Relaxed crystal structures

SnSb4Se4 (P-3m1), relaxed in r2SCAN+rVV10:
{"group": "P-3m1", "cell": {"a": 4.137, "c": 17.127}, "sites": [["Sn", "1a", 0, 0, 0], ["Sb", "2d", "1/3", "2/3", 0.2104], ["Sb", "2d", "1/3", "2/3", 0.5463], ["Se", "2c", 0, 0, 0.2973], ["Se", "2d", "1/3", "2/3", 0.8973]]}

Bi4GeSe4 (P-3m1), relaxed in r2SCAN+rVV10:
{"group": "P-3m1", "cell": {"a": 4.193, "c": 17.038}, "sites": [["Ge", "1a", 0, 0, 0], ["Bi", "2d", "1/3", "2/3", 0.2003], ["Bi", "2d", "1/3", "2/3", 0.5518], ["Se", "2c", 0, 0, 0.2913], ["Se", "2d", "1/3", "2/3", 0.911]]}

Sb4SiSe4 (P-3m1), relaxed in r2SCAN+rVV10:
{"group": "P-3m1", "cell": {"a": 4.042, "c": 17.024}, "sites": [["Si", "1a", 0, 0, 0], ["Sb", "2d", "1/3", "2/3", 0.1978], ["Sb", "2d", "1/3", "2/3", 0.5478], ["Se", "2c", 0, 0, 0.2887], ["Se", "2d", "1/3", "2/3", 0.9133]]}

GeAs4Se4 (P-3m1), relaxed in r2SCAN+rVV10:
{"group": "P-3m1", "cell": {"a": 3.795, "c": 16.362}, "sites": [["Ge", "1a", 0, 0, 0], ["As", "2d", "1/3", "2/3", 0.2091], ["As", "2d", "1/3", "2/3", 0.5396], ["Se", "2c", 0, 0, 0.2964], ["Se", "2d", "1/3", "2/3", 0.8989]]}

As4Se3 (R-3m), relaxed in r2SCAN+rVV10:
{"group": "R-3m", "cell": {"a": 3.752, "c": 39.502}, "sites": [["Se", "3a", 0, 0, 0], ["As", "6c", 0, 0, 0.2891], ["Se", "6c", 0, 0, 0.4146], ["As", "6c", 0, 0, 0.1501]]}

SnSb4Se4 (P-3m1), relaxed in optB88-vdW:
{"group": "P-3m1", "cell": {"a": 4.201, "c": 17.034}, "sites": [["Sn", "1a", 0, 0, 0], ["Sb", "2d", "1/3", "2/3", 0.2134], ["Sb", "2d", "1/3", "2/3", 0.5469], ["Se", "2c", 0, 0, 0.3017], ["Se", "2d", "1/3", "2/3", 0.8956]]}
